Relaxed structures: Pm-3m TmMg(110) on Cmcm CaTi2O4(001)

4 cells of TmMg(110) on 5 of CaTi2O4(001), with [1-10] along [1-10]; the film is strained by −1.1% and −4.6% in the plane and +1.0% along its normal. The learned potential PET-MAD placed the film on the substrate, for up to three pairs of terminations. DFT then relaxed up to 6 Å on each side of the interface, with the rest of the substrate held and the rest of the film rigid, and the same atoms of each slab alone.

The interface (15 Ca, 20 Mg, 60 O, 30 Ti and 20 Tm atoms), relaxed in r2SCAN+rVV10:
145
Lattice="-1.5351 4.8498 0 -13.8154 -4.8498 0 0 0 40.32" pbc="T T F"
Ca -13.812 -3.804 7.024
O -13.813 -0.504 6.997
O -10.743 -0.504 6.997
O -7.673 -0.504 6.997
O -4.603 -0.504 6.997
O -1.533 -0.504 6.997
Ca -12.276 1.045 7.024
Ca -9.206 1.045 7.024
Ca -6.136 1.045 7.024
Ca -3.066 1.045 7.024
O -12.278 -2.605 8.261
O -9.208 -2.605 8.261
O -7.673 2.244 8.261
O -4.603 2.244 8.261
O -1.533 2.244 8.261
Ti -13.811 -1.197 8.706
Ti -10.741 -1.197 8.706
Ti -7.67 -1.197 8.706
Ti -4.6 -1.197 8.706
Ti -3.065 3.653 8.706
O -15.347 -0.001 9.401
O -12.277 -0.001 9.401
O -9.207 -0.001 9.401
O -6.137 -0.001 9.401
O -3.067 -0.001 9.401
Ti -12.278 -3.644 10.043
Ti -10.743 1.206 10.043
Ti -7.673 1.206 10.043
Ti -4.603 1.206 10.043
Ti -1.533 1.206 10.043
O -13.815 -2.264 10.443
O -10.744 -2.264 10.443
O -7.674 -2.264 10.443
O -6.139 2.586 10.443
O -3.069 2.586 10.443
O -12.28 -4.256 11.872
Ca -12.28 -1.171 11.872
Ca -9.21 -1.171 11.872
Ca -6.14 -1.171 11.872
O -10.745 0.594 11.872
O -7.675 0.594 11.872
O -4.605 0.594 11.872
O -1.535 0.594 11.872
Ca -4.605 3.679 11.872
Ca -1.535 3.679 11.872
O -13.815 -2.261 13.307
O -10.745 -2.261 13.307
O -7.675 -2.261 13.307
O -6.14 2.589 13.307
O -3.07 2.589 13.307
Ti -12.28 -3.65 13.736
Ti -10.745 1.2 13.736
Ti -7.675 1.2 13.736
Ti -4.605 1.2 13.736
Ti -1.535 1.2 13.736
O -12.28 0 14.379
O -9.21 0 14.379
O -6.14 0 14.379
O -3.07 0 14.379
O 0 0 14.379
Ti -13.815 -1.2 15.021
Ti -10.745 -1.2 15.021
Ti -7.675 -1.2 15.021
Ti -4.605 -1.2 15.021
Ti -3.07 3.65 15.021
O -12.28 -2.589 15.45
O -9.21 -2.589 15.45
O -7.675 2.261 15.45
O -4.605 2.261 15.45
O -1.535 2.261 15.45
O -13.843 -0.561 16.844
O -7.653 -0.599 16.833
O -4.594 -0.585 16.821
O -3.053 4.272 16.838
Ca -10.741 -3.689 16.904
Ca -13.829 -3.648 16.919
O -10.747 -0.604 16.855
Ca -9.206 1.128 16.873
Ca -6.128 1.156 16.878
Ca -3.059 1.16 16.877
O -9.191 -2.554 18.275
O -12.305 -2.488 18.314
O -7.656 2.29 18.255
O -4.561 2.284 18.279
O -1.578 2.337 18.312
Ti -7.653 -1.253 18.732
Ti -4.583 -1.203 18.71
Ti -10.714 -1.245 18.824
Ti -13.852 -1.145 18.787
Ti -3.093 3.647 18.758
O -3.05 0.077 19.115
O -9.13 0.049 19.166
O -6.103 0.044 19.207
O -12.284 0.091 19.237
O -0.069 0.098 19.346
Ti -12.28 -3.619 19.902
Ti -10.641 1.164 19.932
Ti -7.615 1.174 19.91
Ti -4.548 1.16 19.96
Ti -1.661 1.287 20.039
O -6.084 2.554 20.365
O -7.613 -2.33 20.467
O -13.982 -2.113 20.525
O -10.646 -2.475 20.635
O -3.182 2.617 20.69
Tm -1.779 4.049 21.707
Mg -9.977 -0.982 22.005
Tm -5.241 3.231 22.152
Mg -13.388 -2.569 22.454
Mg -6.321 0.267 22.628
Tm -12.256 0.925 22.558
Tm -8.952 2.045 22.551
Mg -2.786 1.224 22.668
Mg -3.642 3.878 24.913
Tm -11.56 -1.595 25.037
Mg -14.146 0.195 25.001
Mg -7.095 2.67 24.998
Tm -8.182 -0.418 25.067
Tm -4.652 0.836 25.181
Mg -10.615 1.415 25.22
Tm -1.207 2.058 25.181
Mg -13.297 -2.19 27.752
Mg -9.843 -0.977 27.752
Mg -6.389 0.235 27.752
Tm -12.337 0.842 27.752
Mg -2.935 1.448 27.752
Tm -8.884 2.054 27.752
Tm -5.43 3.266 27.752
Tm -1.976 4.479 27.752
Tm -11.572 -1.583 30.482
Tm -8.118 -0.371 30.482
Mg -14.063 0.237 30.456
Tm -4.664 0.842 30.482
Mg -10.609 1.45 30.456
Tm -1.211 2.054 30.482
Mg -7.155 2.662 30.456
Mg -3.701 3.875 30.456
Tm -12.339 0.834 33.126
Tm -8.885 2.046 33.126
Tm -5.432 3.258 33.126
Tm -1.978 4.471 33.126
Mg -13.297 -2.197 33.167
Mg -9.843 -0.984 33.167
Mg -6.389 0.228 33.167
Mg -2.936 1.441 33.167

The strained slab of Pm-3m TmMg(110) alone (20 Mg and 20 Tm atoms), relaxed in r2SCAN+rVV10:
40
Lattice="-1.5351 4.8498 0 -13.8154 -4.8498 0 0 0 24" pbc="T T F"
Mg -13.224 -2.277 6.504
Mg -9.771 -1.065 6.503
Mg -6.317 0.147 6.505
Mg -2.863 1.36 6.505
Tm -12.265 0.754 6.921
Tm -8.811 1.966 6.921
Tm -5.357 3.178 6.92
Tm -1.903 4.391 6.92
Tm -11.498 -1.67 9.268
Tm -8.045 -0.458 9.268
Tm -4.59 0.755 9.27
Tm -1.136 1.967 9.268
Mg -13.992 0.149 9.492
Mg -10.539 1.361 9.492
Mg -7.085 2.573 9.491
Mg -3.631 3.786 9.491
Mg -13.226 -2.274 12.037
Mg -9.772 -1.062 12.037
Mg -6.318 0.151 12.037
Tm -12.266 0.757 12.037
Mg -2.864 1.363 12.037
Tm -8.812 1.969 12.037
Tm -5.359 3.182 12.037
Tm -1.905 4.394 12.037
Mg -13.992 0.153 14.742
Mg -10.538 1.365 14.742
Mg -7.084 2.578 14.742
Mg -3.63 3.79 14.742
Tm -11.501 -1.668 14.767
Tm -8.047 -0.455 14.767
Tm -4.593 0.757 14.767
Tm -1.139 1.969 14.767
Tm -12.268 0.749 17.412
Tm -8.814 1.961 17.412
Tm -5.36 3.174 17.412
Tm -1.907 4.386 17.412
Mg -13.226 -2.281 17.452
Mg -9.772 -1.069 17.452
Mg -6.318 0.144 17.452
Mg -2.864 1.356 17.452

The interface (15 Ca, 20 Mg, 60 O, 30 Ti and 20 Tm atoms), relaxed in r2SCAN+rVV10:
145
Lattice="-1.5351 4.8498 0 -13.8154 -4.8498 0 0 0 40.32" pbc="T T F"
O -13.818 -2.336 6.512
O -10.747 -2.336 6.512
O -7.677 -2.336 6.512
O -6.142 2.514 6.512
O -3.072 2.514 6.512
Ti -12.281 -3.471 7.091
Ti -10.746 1.379 7.091
Ti -7.676 1.379 7.091
Ti -4.606 1.379 7.091
Ti -1.536 1.379 7.091
O -13.816 -4.754 7.59
O -12.281 0.096 7.59
O -9.211 0.096 7.59
O -6.141 0.096 7.59
O -3.071 0.096 7.59
Ti -13.813 -1.153 8.133
Ti -10.743 -1.153 8.133
Ti -7.673 -1.153 8.133
Ti -4.603 -1.153 8.133
Ti -3.068 3.697 8.133
O -12.281 -2.556 8.698
O -9.21 -2.556 8.698
O -7.675 2.294 8.698
O -4.605 2.294 8.698
O -1.535 2.294 8.698
O -13.817 -0.595 10.042
O -10.746 -0.595 10.042
O -7.676 -0.595 10.042
O -4.606 -0.595 10.042
O -3.071 4.255 10.042
Ca -13.814 -3.706 10.078
Ca -10.744 -3.706 10.078
Ca -9.209 1.144 10.078
Ca -6.139 1.144 10.078
Ca -3.069 1.144 10.078
O -12.28 -2.589 11.468
O -9.21 -2.589 11.468
O -7.675 2.261 11.468
O -4.605 2.261 11.468
O -1.535 2.261 11.468
Ti -13.815 -1.2 11.897
Ti -10.745 -1.2 11.897
Ti -7.675 -1.2 11.897
Ti -4.605 -1.2 11.897
Ti -3.07 3.65 11.897
O -12.28 0 12.54
O -9.21 0 12.54
O -6.14 0 12.54
O -3.07 0 12.54
O 0 0 12.54
Ti -12.28 -3.65 13.182
Ti -10.745 1.2 13.182
Ti -7.675 1.2 13.182
Ti -4.605 1.2 13.182
Ti -1.535 1.2 13.182
O -13.815 -2.261 13.611
O -10.745 -2.261 13.611
O -7.675 -2.261 13.611
O -6.14 2.589 13.611
O -3.07 2.589 13.611
O -12.28 -4.256 15.046
Ca -12.28 -1.171 15.046
Ca -9.21 -1.171 15.046
Ca -6.14 -1.171 15.046
O -10.745 0.594 15.046
O -7.675 0.594 15.046
O -4.605 0.594 15.046
O -1.535 0.594 15.046
Ca -4.605 3.679 15.046
Ca -1.535 3.679 15.046
O -7.66 -2.293 16.441
O -13.84 -2.27 16.467
O -10.748 -2.278 16.468
O -6.144 2.581 16.496
O -3.081 2.595 16.519
Ti -12.309 -3.62 16.882
Ti -10.726 1.201 16.881
Ti -7.679 1.209 16.882
Ti -4.605 1.203 16.925
Ti -1.551 1.22 16.921
O -9.193 -0.055 17.433
O -12.289 -0.006 17.467
O -6.149 -0.027 17.503
O -0.024 -0.002 17.494
O -3.076 -0.009 17.575
Ti -13.839 -1.151 18.215
Ti -10.745 -1.177 18.166
Ti -7.677 -1.23 18.205
Ti -4.614 -1.209 18.219
Ti -3.068 3.683 18.259
O -12.296 -2.556 18.603
O -9.176 -2.618 18.607
O -7.707 2.219 18.626
O -4.613 2.27 18.669
O -1.549 2.285 18.674
Ca -10.721 -3.713 19.894
O -10.754 -0.615 19.936
O -7.693 -0.551 19.854
O -13.824 -0.436 19.859
Ca -6.154 1.046 19.917
Ca -13.791 -3.619 20.006
Ca -3.127 1.109 19.972
O -4.696 -0.742 20.115
O -1.534 -0.526 20.135
Ca -9.203 1.077 20.063
Mg -10.987 -1.051 21.973
Tm -5.038 -1.369 22.166
Tm -3.097 4.214 22.323
Mg -7.586 0.445 23.048
Mg -14.507 -2.48 23.073
Mg -4.191 1.423 23.144
Tm -11.882 -4.117 23.216
Tm -8.696 -2.8 23.269
Mg -3.411 -1.044 25.245
Mg -13.837 -4.705 25.537
Mg -6.768 -2.215 25.559
Tm -12.758 -1.643 25.609
Tm -9.413 -0.423 25.555
Tm -5.904 0.769 25.747
Tm -2.449 1.996 25.75
Mg -10.323 -3.456 25.85
Tm -12.041 -4.069 28.312
Tm -8.587 -2.856 28.312
Mg -14.535 -2.25 28.312
Tm -5.133 -1.644 28.312
Mg -11.082 -1.038 28.312
Tm -1.679 -0.431 28.312
Mg -7.628 0.175 28.312
Mg -4.174 1.387 28.312
Mg -13.767 -4.673 31.017
Mg -10.313 -3.46 31.017
Mg -6.859 -2.248 31.017
Tm -12.811 -1.644 31.042
Mg -3.405 -1.036 31.017
Tm -9.357 -0.431 31.042
Tm -5.903 0.781 31.042
Tm -2.449 1.994 31.042
Tm -12.043 -4.077 33.687
Tm -8.589 -2.864 33.687
Mg -14.536 -2.257 33.727
Tm -5.135 -1.652 33.687
Mg -11.082 -1.045 33.727
Tm -1.681 -0.439 33.687
Mg -7.628 0.168 33.727
Mg -4.174 1.38 33.727
